Relaxed structures from a DFT study of Ga on Hf's site near the interface of amorphous HfO2 on amorphous InGaZn4O7

They can include metastable forms and reference structures, such as a clean host or a free molecule. Learned potentials proposed many of the starting structures, and made any amorphous part.

A periodic cell (Ga12Hf39In11O157Zn44, charge +1), relaxed in r2SCAN:
263
Lattice="11 0 0 0 11 0 0 0 26.5684" pbc="T T T"
O 4.431 8.577 0.127
O 10.979 7.087 0.579
O 2.973 6.444 0.668
In 1.448 2.517 0.841
O 6.78 8.934 0.939
O 9.722 9.463 0.907
Zn 0.133 10.778 1.033
Zn 7.352 7.078 1.123
O 6.178 5.525 1.315
O 1.901 9.966 1.281
Zn 5.914 1.765 1.448
Zn 2.875 8.346 1.427
O 1.296 4.47 1.481
O 5.189 10.955 1.515
In 7.998 10.472 1.624
O 10.841 1.552 2.021
Zn 4.429 5.987 1.988
Zn 3.324 0.048 2.096
Zn 10.168 7.895 2.195
O 7.787 1.419 2.313
O 2.612 1.835 2.461
Zn 5.529 9.114 2.515
O 5.373 3.231 2.556
O 8.883 4.108 2.673
Zn 6.912 4.341 2.702
Ga 9.286 2.345 2.775
O 8.417 7.24 2.788
O 4.221 7.783 2.87
Zn 1.459 5.167 3.224
O 3.446 5.398 3.617
O 7.029 9.938 3.59
Zn 0.973 1.827 3.706
In 3.713 3.194 3.733
O 0.102 6.496 3.658
O 10.253 9.163 3.911
O 3.96 10.569 3.967
In 9.03 5.697 4.12
Zn 5.756 0.221 4.37
O 1.702 3.508 4.441
O 9.945 1.869 4.513
O 2.174 8.349 4.545
Zn 8.205 8.695 4.479
O 7.07 4.871 4.614
Ga 3.596 7.029 4.609
Zn 10.138 10.933 4.708
Ga 0.393 7.944 4.774
O 5.015 2.049 5.013
O 1.25 0.289 5.079
Ga 2.722 10.026 5.147
Zn 6.353 3.35 5.469
O 8.26 7.186 5.664
O 5.035 7.374 5.705
Zn 1.034 4.682 5.915
O 10.035 4.953 5.856
Zn 9.546 3.062 6.099
Zn 6.509 6.135 6.088
O 8.871 10.377 6.075
O 2.366 6.099 6.244
O 5.982 10.843 6.373
Ga 1.162 1.349 6.629
O 0.082 7.937 6.579
O 7.749 2.414 6.713
Zn 5.337 8.978 6.739
Zn 4.658 1.314 6.761
Ga 7.672 0.499 6.901
O 0.441 2.993 6.928
O 5.319 4.485 6.853
O 3.272 9.48 6.862
In 9.446 6.565 7.315
Zn 10.18 9.574 7.346
O 2.835 1.123 7.368
Zn 3.693 5.305 7.462
Zn 1.989 7.678 7.541
O 0.073 0.311 7.703
O 7.591 5.531 7.939
O 6.32 8.347 8.343
In 6.547 3.66 8.404
Ga 2.662 10.467 8.445
O 5.2 2.017 8.512
O 7.704 0.273 8.715
Zn 0.633 3.879 8.719
O 10.649 5.546 8.716
O 9.371 8.392 8.719
O 3.483 6.909 8.832
O 1.46 9.099 8.843
O 2.593 4.156 8.86
Zn 3.301 2.373 9.216
Ga 0.242 0.932 9.444
Zn 4.617 8.367 9.469
Zn 5.773 0.517 9.566
In 6.697 6.464 9.576
O 4.204 10.269 9.553
O 2.051 0.793 9.806
In 7.685 9.338 9.782
O 10.733 2.606 9.88
O 5.318 4.893 9.99
In 10.891 8.928 10.258
Zn 8.267 1.385 10.365
O 7.347 3.139 10.376
In 3.269 5.505 10.424
Ga 10.256 5.91 10.446
O 10.111 10.87 10.37
O 8.402 6.136 10.837
O 6.059 7.992 10.867
O 0.533 7.114 11.011
O 3.997 2.163 11.088
O 6.931 10.992 11.064
Zn 5.558 3.373 11.359
In 3.356 0.06 11.498
O 8.912 8.864 11.483
Zn 8.38 4.304 11.618
O 10.391 4.583 11.742
Zn 10.783 2.667 11.849
O 1.615 9.882 11.923
O 3.702 6.924 12.041
Zn 2.091 8.027 12.045
O 2.245 4.639 12.076
O 9.077 1.636 12.208
Zn 9.338 10.648 12.199
Zn 2.687 2.723 12.486
Zn 8.2 7.379 12.501
O 4.705 9.795 12.481
Ga 5.119 8.01 12.578
Zn 6.336 10.785 12.904
Zn 0.549 5.606 13.001
O 5.108 4.1 13.114
O 0.939 1.909 13.231
O 3.622 0.954 13.51
O 8.132 4.132 13.532
Zn 3.49 5.266 13.545
O 6.454 7.06 13.47
Zn 1.026 10.902 13.55
O 6.425 1.668 13.572
O 1.367 7.301 13.648
Ga 8.155 2.3 13.704
O 9.49 6.714 13.8
O 10.191 10.042 13.825
Zn 6.451 5.07 14.068
Zn 10.684 8.179 14.217
O 7.118 9.633 14.291
O 2.999 3.303 14.431
Hf 4.806 2.305 14.632
O 0.017 4.522 14.682
O 4.401 8.423 14.694
Zn 3.984 10.388 14.729
O 9 1.39 15.021
Hf 1.148 3.009 15.136
O 1.939 10.141 15.156
O 3.108 5.956 15.348
Hf 8.729 10.285 15.344
Hf 9.317 5.459 15.413
Hf 2.436 7.886 15.421
Hf 6.483 7.868 15.521
O 7.3 5.932 15.652
O 5.295 3.864 15.908
O 4.878 0.784 16.003
O 0.476 7.673 16
O 8.481 8.343 16.092
O 8.401 3.821 16.206
O 0.242 1.681 16.299
O 10.365 10.02 16.538
Ga 1.012 10.849 16.687
O 7.714 0.349 16.778
O 2.051 3.55 16.89
Hf 3.612 4.862 17.004
O 5.315 6.513 16.957
O 5.855 9.094 16.992
Hf 9.007 2.067 17.059
O 2.852 8.499 17.23
O 9.759 6.068 17.271
Hf 6.729 4.616 17.382
Hf 10.179 8.095 17.472
Hf 5.86 0.056 17.682
O 1.931 0.676 17.995
O 10.328 3.539 18.129
O 7.391 2.734 18.212
Hf 4.465 7.908 18.176
O 4.98 4.165 18.435
O 10.033 1.012 18.488
Hf 0.97 2.33 18.478
O 3.09 6.132 18.462
O 7.654 5.739 18.817
O 0.082 9.385 18.812
O 8.638 8.59 18.865
O 4.674 9.877 18.927
O 7.381 0.092 19.134
O 5.125 1.473 19.2
Hf 9.604 5.116 19.229
O 2.297 3.698 19.423
O 0.372 6.818 19.352
Hf 9.358 10.477 19.645
O 5.628 7.374 19.837
Hf 4.205 3.206 20.062
Hf 1.885 5.629 20.133
Hf 7.238 1.97 20.202
Hf 7.649 7.592 20.261
O 8.656 3.589 20.372
Hf 1.072 8.752 20.392
O 0.627 1.933 20.518
O 2.408 10.295 20.598
Hf 4.374 10.931 20.558
O 2.755 7.545 20.723
O 10.948 4.649 20.787
O 8.944 1.085 20.891
O 9.009 6.364 20.972
O 5.949 3.344 21.099
O 10.896 10.32 21.138
O 3.388 1.633 21.198
O 3.673 5.003 21.234
O 8.378 9.452 21.322
O 6.217 0.501 21.423
Hf 10.032 2.694 21.563
Hf 4.707 7.309 21.665
Hf 1.602 0.71 21.851
O 4.764 9.402 21.871
O 0.008 7.932 22.08
O 6.739 7.923 22.163
O 1.449 5.866 22.351
Hf 10.265 5.863 22.491
O 5.843 5.828 22.645
O 7.955 2.502 22.743
Hf 6.658 9.978 22.678
O 1.781 3.176 22.942
Hf 6.559 3.995 22.946
Hf 9.96 9.81 22.915
O 10.858 1.13 22.983
O 1.619 9.691 23.076
O 10.362 3.887 23.22
Hf 2.988 4.621 23.153
O 3.645 7.238 23.397
O 8.341 5.41 23.502
Hf 1.615 7.668 23.455
O 4.668 3.433 23.626
O 8.329 10.825 23.583
O 2.39 0.942 23.824
O 8.906 8.183 23.787
Hf 7.153 7.034 24.098
O 5.776 0.587 24.229
Hf 0.584 2.43 24.492
O 0.03 6.69 24.508
O 6.136 8.867 24.499
Hf 7.783 1.426 24.676
Hf 4.084 1.832 24.838
O 10.785 9.667 24.829
Zn 9.164 4.069 24.872
O 2.518 5.612 24.874
O 7.193 3.507 24.982
Hf 1.868 10.38 25.081
O 9.562 2.098 25.155
O 5.647 6.068 25.256
O 2.184 8.349 25.293
Hf 3.948 7.101 25.492
O 2.457 2.877 25.596
O 0.035 4.064 25.749
Hf 9.885 8.05 25.673
O 3.723 10.996 25.768
O 8.204 6.981 25.935
O 0.827 0.884 26.057
Hf 5.604 10.133 26.059
O 7.33 0.32 26.329
Zn 5.944 4.38 26.27
O 5.186 2.579 26.373
Hf 1.121 5.629 26.398

A periodic cell (Ga12Hf39In11O157Zn44, charge +1), relaxed in r2SCAN:
263
Lattice="11 0 0 0 11 0 0 0 26.5684" pbc="T T T"
O 4.393 8.566 0.117
O 2.946 6.426 0.641
O 10.944 7.083 0.551
In 1.52 2.48 0.806
O 6.772 8.941 0.916
O 9.725 9.473 0.871
Zn 0.172 10.763 1.035
Zn 7.344 7.083 1.116
O 6.18 5.522 1.314
Zn 5.901 1.764 1.417
O 1.288 4.434 1.446
Zn 2.861 8.336 1.425
O 1.863 9.932 1.506
O 5.174 10.948 1.52
In 7.992 10.493 1.563
O 10.884 1.555 1.998
Zn 4.43 5.995 1.961
Zn 3.332 0.025 2.159
Zn 10.183 7.912 2.179
O 7.818 1.425 2.28
O 2.648 1.839 2.455
Zn 5.546 9.123 2.515
O 5.418 3.211 2.578
Ga 9.322 2.339 2.746
O 8.916 4.105 2.67
Zn 6.942 4.338 2.691
O 8.437 7.236 2.782
O 4.239 7.783 2.86
Zn 1.478 5.144 3.193
O 3.458 5.401 3.604
O 0.136 6.489 3.649
O 7.062 9.941 3.578
Zn 1.001 1.82 3.694
In 3.751 3.194 3.73
O 10.272 9.152 3.913
O 4.01 10.568 4.017
In 9.068 5.687 4.114
Zn 5.811 0.229 4.379
O 1.732 3.503 4.433
Zn 8.222 8.656 4.427
O 9.976 1.862 4.495
O 7.11 4.867 4.617
Ga 3.636 7.034 4.59
O 2.207 8.338 4.585
Zn 10.156 10.924 4.704
Ga 0.42 7.937 4.77
O 5.049 2.054 5.035
O 1.286 0.287 5.097
Ga 2.754 10.019 5.171
Zn 6.386 3.355 5.477
O 8.297 7.184 5.673
O 5.069 7.376 5.699
Zn 1.077 4.672 5.911
O 10.077 4.948 5.86
Zn 9.587 3.054 6.084
Zn 6.549 6.137 6.076
O 8.934 10.399 6.116
O 2.401 6.081 6.274
O 6.038 10.843 6.39
Ga 1.2 1.339 6.646
O 0.111 7.931 6.584
O 7.795 2.418 6.736
Zn 5.401 8.978 6.726
Zn 4.697 1.297 6.767
Ga 7.722 0.501 6.936
O 0.477 2.983 6.938
O 5.387 4.511 6.89
O 3.316 9.484 6.889
In 9.501 6.556 7.32
O 2.876 1.132 7.402
Zn 10.219 9.563 7.372
Zn 3.74 5.302 7.479
Zn 2.02 7.659 7.549
O 0.143 0.288 7.743
O 7.678 5.509 7.98
O 6.39 8.349 8.339
In 6.624 3.646 8.419
O 5.261 2.021 8.506
Ga 2.692 10.458 8.462
Zn 0.673 3.878 8.724
O 10.725 5.569 8.742
O 7.753 0.272 8.755
O 9.438 8.399 8.782
O 2.633 4.161 8.89
O 3.532 6.901 8.854
O 1.507 9.074 8.867
Zn 3.349 2.373 9.191
Zn 4.673 8.37 9.423
Ga 0.276 0.933 9.472
Zn 5.819 0.525 9.569
In 6.768 6.461 9.584
O 4.246 10.268 9.577
O 2.085 0.778 9.834
In 7.755 9.348 9.82
O 10.747 2.607 9.885
O 5.378 4.908 10.051
In 10.975 8.943 10.318
O 7.395 3.117 10.426
O 10.153 10.898 10.448
Zn 8.323 1.365 10.462
In 3.314 5.514 10.456
Ga 10.319 5.9 10.474
O 6.104 8.003 10.84
O 8.463 6.129 10.877
O 4.053 2.172 11.048
O 6.95 0.006 11.091
O 0.554 7.111 11.116
Zn 5.591 3.378 11.381
In 3.383 0.042 11.489
Zn 8.437 4.27 11.645
O 8.986 8.898 11.56
O 10.433 4.562 11.765
Zn 10.804 2.64 11.853
O 1.65 9.829 11.934
O 2.281 4.652 12.113
O 3.737 6.911 12.113
Zn 2.094 7.974 12.182
Zn 9.462 10.644 12.316
O 9.109 1.617 12.362
Zn 2.75 2.728 12.428
Zn 8.344 7.365 12.525
Ga 5.215 7.957 12.53
O 4.777 9.757 12.519
Zn 6.423 10.859 12.924
O 1.037 1.781 13.098
Zn 0.522 5.596 13.103
O 5.135 4.046 13.197
O 3.824 0.99 13.429
O 6.588 7.077 13.423
O 8.175 4.132 13.577
Zn 3.475 5.224 13.628
Zn 1.094 10.811 13.637
O 6.548 1.672 13.797
O 1.349 7.32 13.83
Ga 8.293 2.306 13.937
O 9.587 6.651 13.87
Zn 6.477 5.13 14.008
O 10.24 10.09 14.033
O 7.186 9.693 14.329
O 2.959 3.234 14.413
Zn 4.205 10.242 14.423
Zn 10.599 8.183 14.477
O 10.953 4.297 14.626
Hf 4.811 2.305 14.691
O 4.574 8.277 14.747
O 2.3 9.981 14.921
Hf 1.139 2.732 15.032
O 9.4 1.566 15.241
Hf 9.269 5.222 15.315
O 3.106 5.959 15.407
Hf 8.703 10.45 15.433
Hf 2.481 7.916 15.497
Hf 6.515 7.92 15.517
O 7.31 5.98 15.625
O 5.124 3.846 16.023
O 4.451 0.671 16.117
O 8.759 8.527 16.102
O 1.169 1.138 16.182
O 8.157 3.726 16.209
O 0.577 8.055 16.226
O 7.304 0.699 16.336
Ga 2.594 10.931 16.711
O 1.849 3.603 16.775
O 5.398 6.642 16.986
O 6.004 9.184 17.004
Hf 3.431 4.845 17.091
O 9.783 5.915 17.116
O 3.051 9.055 17.166
Hf 8.661 2.064 17.293
O 9.755 10.587 17.315
Hf 6.627 4.776 17.388
Hf 10.206 7.875 17.645
Hf 5.872 0.149 17.683
O 10.228 0.774 18.067
O 10.231 3.269 18.143
Hf 4.523 8 18.179
O 2.567 0.894 18.307
Hf 1.173 2.277 18.317
O 2.983 6.425 18.281
O 7.298 3.029 18.407
O 4.904 4.385 18.479
O 7.615 0.45 18.824
O 7.694 5.844 18.782
O 8.588 8.557 18.836
O 0.103 9.211 18.931
O 4.853 9.912 18.997
O 0.185 6.572 19.136
O 5.217 1.55 19.216
O 2.35 3.864 19.162
Hf 9.578 5.015 19.185
Hf 9.341 10.426 19.588
O 5.572 7.386 19.827
Hf 4.225 3.276 20.044
Hf 1.795 5.657 20.106
O 0.699 1.956 20.34
Hf 7.63 7.567 20.256
Hf 7.244 2.027 20.366
Hf 4.39 0.035 20.546
O 8.661 3.674 20.497
Hf 1.131 8.904 20.561
O 2.437 10.397 20.618
O 9.062 1.163 20.696
O 10.986 4.611 20.722
O 2.68 7.535 20.713
O 9.018 6.358 20.928
O 5.908 3.479 21.086
O 10.877 10.419 21.127
O 3.41 1.745 21.182
O 3.525 4.944 21.219
O 8.387 9.476 21.223
O 6.229 0.479 21.375
Hf 10.143 2.718 21.476
Hf 4.671 7.38 21.692
Hf 1.621 0.84 21.831
O 4.707 9.459 21.866
O 10.959 7.936 22.061
O 6.71 7.976 22.139
O 1.371 5.849 22.33
Hf 10.173 5.851 22.5
O 5.744 5.886 22.629
O 7.721 2.446 22.655
Hf 6.589 10.002 22.697
O 1.645 3.087 22.816
O 10.84 1.165 22.924
Hf 9.911 9.837 22.875
Hf 6.511 4.054 22.981
O 1.599 9.636 22.979
Hf 2.862 4.532 23.128
O 10.261 3.89 23.18
O 3.584 7.311 23.389
O 8.256 5.453 23.455
Hf 1.544 7.624 23.47
O 8.285 10.853 23.521
O 4.59 3.445 23.611
O 2.44 0.907 23.751
O 8.845 8.228 23.77
Hf 7.099 7.062 24.092
O 5.707 0.558 24.206
Hf 0.461 2.438 24.492
O 10.936 6.683 24.484
O 6.066 8.871 24.493
Hf 7.726 1.471 24.615
Hf 4.071 1.827 24.841
O 2.424 5.649 24.805
O 10.765 9.678 24.762
Zn 9.1 4.116 24.904
O 7.163 3.536 24.976
Hf 1.846 10.381 24.97
O 9.514 2.05 25.109
O 5.6 6.071 25.244
O 2.119 8.367 25.294
O 2.364 2.919 25.477
Hf 3.906 7.105 25.468
O 10.942 4.093 25.717
Hf 9.843 8.076 25.651
O 3.653 10.991 25.786
O 8.177 6.992 25.91
O 0.836 0.86 26.022
Hf 5.551 10.141 26.066
O 7.267 0.352 26.291
Zn 5.9 4.365 26.278
O 5.07 2.579 26.383
Hf 1.075 5.614 26.387

A periodic cell (Ga12Hf39In11O157Zn44, charge +1), relaxed in r2SCAN:
263
Lattice="11 0 0 0 11 0 0 0 26.5684" pbc="T T T"
O 4.37 8.595 0.167
O 10.96 7.1 0.566
O 2.938 6.461 0.656
In 1.521 2.494 0.806
O 6.766 8.958 0.93
O 9.722 9.488 0.877
Zn 0.177 10.772 1.033
Zn 7.335 7.098 1.129
O 6.171 5.537 1.331
Zn 5.917 1.767 1.411
O 1.323 4.447 1.454
Zn 2.838 8.349 1.465
O 1.829 9.931 1.601
In 7.995 10.499 1.59
O 5.158 10.961 1.555
O 10.89 1.568 1.994
Zn 4.423 6.017 1.965
Zn 3.318 0.03 2.18
Zn 10.192 7.934 2.182
O 7.825 1.425 2.328
O 2.651 1.852 2.453
Zn 5.535 9.13 2.526
O 5.451 3.2 2.602
Ga 9.332 2.352 2.741
O 8.931 4.118 2.65
Zn 6.957 4.349 2.678
O 8.446 7.249 2.78
O 4.239 7.787 2.885
Zn 1.488 5.15 3.201
O 3.467 5.401 3.609
O 7.055 9.944 3.586
Zn 1.009 1.829 3.689
In 3.759 3.201 3.719
O 0.143 6.493 3.651
O 10.275 9.158 3.913
O 4.008 10.568 4.033
In 9.081 5.695 4.098
Zn 5.805 0.243 4.366
O 1.743 3.505 4.438
Zn 8.223 8.662 4.415
O 9.991 1.876 4.49
O 7.13 4.874 4.607
Ga 3.636 7.03 4.602
O 2.21 8.337 4.589
Zn 10.165 10.938 4.678
Ga 0.425 7.943 4.767
O 5.043 2.05 5.032
O 1.287 0.291 5.086
Ga 2.746 10.018 5.174
Zn 6.382 3.356 5.427
O 8.309 7.194 5.656
O 5.067 7.369 5.717
O 10.083 4.95 5.85
Zn 1.079 4.668 5.906
Zn 9.586 3.059 6.07
Zn 6.56 6.138 6.059
O 8.931 10.423 6.088
O 2.399 6.084 6.266
O 6.024 10.841 6.385
Ga 1.208 1.34 6.634
O 0.122 7.944 6.582
O 7.787 2.425 6.71
Zn 5.383 8.983 6.719
Zn 4.689 1.303 6.764
O 5.377 4.496 6.847
Ga 7.707 0.513 6.902
O 0.469 2.975 6.935
O 3.292 9.472 6.898
In 9.504 6.557 7.294
Zn 10.197 9.571 7.326
O 2.876 1.127 7.403
Zn 3.743 5.293 7.449
Zn 2.035 7.668 7.537
O 0.192 0.247 7.733
O 7.665 5.52 7.929
O 6.37 8.354 8.342
In 6.614 3.647 8.368
O 5.253 2.019 8.509
Ga 2.685 10.453 8.473
O 7.751 0.28 8.718
Zn 0.683 3.89 8.71
O 10.73 5.584 8.725
O 9.412 8.392 8.727
O 3.553 6.898 8.836
O 2.643 4.153 8.862
O 1.549 9.034 8.926
Zn 3.343 2.362 9.202
Zn 4.66 8.375 9.443
Ga 0.295 0.928 9.453
In 6.738 6.465 9.53
Zn 5.808 0.523 9.568
O 4.248 10.266 9.578
O 2.095 0.769 9.841
In 7.733 9.351 9.779
O 10.795 2.605 9.873
O 5.377 4.898 9.989
In 10.918 8.921 10.248
Zn 8.306 1.386 10.355
O 7.393 3.137 10.356
In 3.348 5.498 10.415
Ga 10.273 5.911 10.443
O 10.156 10.869 10.375
O 8.422 6.128 10.825
O 6.115 7.981 10.861
O 4.041 2.168 11.071
O 0.5 7.125 11.136
O 6.97 10.992 11.065
Zn 5.608 3.36 11.331
In 3.399 0.05 11.515
O 8.953 8.881 11.502
Zn 8.419 4.281 11.603
O 10.423 4.569 11.716
Zn 10.837 2.655 11.842
O 1.67 9.883 12.005
O 2.302 4.648 12.057
O 3.722 6.945 12.076
Zn 2.115 8.03 12.055
O 9.116 1.666 12.189
Zn 9.402 10.687 12.204
Zn 8.163 7.38 12.443
Zn 2.739 2.707 12.48
Ga 5.183 8.012 12.536
O 4.766 9.8 12.531
Zn 0.667 5.577 12.92
Zn 6.4 10.812 12.91
O 5.174 4.114 13.085
O 0.989 1.896 13.239
O 3.703 1 13.485
O 8.18 4.128 13.531
O 6.479 7.089 13.5
O 6.481 1.69 13.568
Zn 3.547 5.22 13.561
Ga 8.221 2.28 13.727
O 1.365 7.332 13.739
Zn 1.103 10.902 13.682
O 9.442 6.721 13.768
O 10.242 10.071 13.824
Zn 10.62 8.192 13.899
Zn 6.47 5.094 14.075
O 7.214 9.659 14.307
O 3.056 3.329 14.401
Hf 4.861 2.347 14.626
O 0.096 4.554 14.563
O 4.495 8.442 14.72
Zn 4.093 10.473 14.723
O 9.081 1.32 14.987
Hf 1.169 3.027 15.104
Hf 9.295 5.331 15.25
O 2.15 10.111 15.155
O 3.113 6.004 15.331
Hf 2.635 7.971 15.256
Hf 8.767 10.237 15.37
Hf 6.551 7.86 15.593
O 7.322 5.925 15.671
O 5.307 3.932 15.884
O 0.265 8.34 15.89
O 4.966 0.835 15.999
O 8.38 3.737 16.147
O 8.5 8.38 16.224
O 0.101 2.021 16.368
O 10.806 9.67 16.399
O 7.785 0.279 16.773
O 2.099 3.599 16.851
O 5.271 6.625 16.921
Hf 9.055 2.011 17.038
Hf 3.614 4.941 17.029
O 9.963 6.014 16.987
O 5.889 9.123 17.042
O 2.823 8.636 17.157
Ga 1.631 10.148 17.215
Hf 6.769 4.524 17.368
Hf 5.93 0.102 17.71
Hf 10.207 7.874 17.677
O 2.039 0.738 17.904
O 7.4 2.722 18.238
Hf 4.486 7.957 18.214
O 10.108 0.774 18.315
O 10.226 3.465 18.278
Hf 0.966 2.332 18.356
O 4.977 4.234 18.415
O 3.055 6.255 18.45
O 7.735 5.766 18.636
O 0.636 9.149 18.632
O 4.599 9.955 18.891
O 8.852 8.621 18.977
O 7.303 0.12 19.228
O 5.127 1.544 19.211
O 0.141 6.632 19.212
Hf 9.541 5.058 19.267
O 2.241 3.784 19.364
Hf 9.224 10.619 19.66
O 5.639 7.443 19.836
Hf 4.17 3.284 20.048
Hf 1.779 5.627 20.162
Hf 7.154 2.008 20.311
O 0.556 1.98 20.433
Hf 7.645 7.731 20.381
O 8.561 3.666 20.48
Hf 1.134 8.896 20.534
Hf 4.371 0.022 20.555
O 2.384 10.437 20.598
O 2.67 7.554 20.751
O 8.911 1.166 20.87
O 10.876 4.675 20.851
O 8.886 6.386 20.998
O 3.356 1.738 21.14
O 5.872 3.444 21.108
O 10.785 10.34 21.055
O 3.56 5.005 21.25
O 8.28 9.5 21.351
O 6.098 0.588 21.528
Hf 9.999 2.749 21.569
Hf 4.663 7.32 21.698
Hf 1.573 0.884 21.822
O 4.707 9.431 21.821
O 10.939 7.9 22.055
O 6.662 7.971 22.216
O 1.389 5.842 22.364
Hf 10.143 5.886 22.545
O 7.811 2.507 22.744
O 5.74 5.862 22.671
O 1.647 3.088 22.843
Hf 6.53 10.046 22.753
O 1.523 9.645 22.946
Hf 9.884 9.83 22.893
O 10.815 1.139 22.966
Hf 6.509 4.035 23
Hf 2.867 4.53 23.163
O 10.258 3.905 23.261
O 3.598 7.351 23.399
O 8.246 5.453 23.505
Hf 1.548 7.633 23.454
O 4.589 3.429 23.625
O 8.264 10.842 23.596
O 2.475 0.89 23.719
O 8.859 8.2 23.786
Hf 7.081 7.062 24.13
O 5.699 0.56 24.277
Hf 0.437 2.466 24.512
O 10.96 6.693 24.507
O 6.038 8.882 24.542
Hf 7.737 1.483 24.67
O 2.45 5.666 24.827
O 10.748 9.688 24.778
Hf 4.055 1.826 24.862
Hf 1.824 10.404 24.936
O 7.133 3.544 25.027
Zn 9.075 4.134 24.965
O 9.51 2.062 25.184
O 5.584 6.098 25.284
O 2.123 8.403 25.273
O 2.342 2.932 25.465
Hf 3.903 7.154 25.484
Hf 9.849 8.081 25.668
O 3.618 -0.001 25.812
O 10.935 4.106 25.767
O 8.181 7.001 25.937
O 0.84 0.867 26.024
Hf 5.529 10.165 26.108
Zn 5.862 4.376 26.302
O 7.234 0.405 26.362
O 5.014 2.599 26.42
Hf 1.085 5.63 26.397
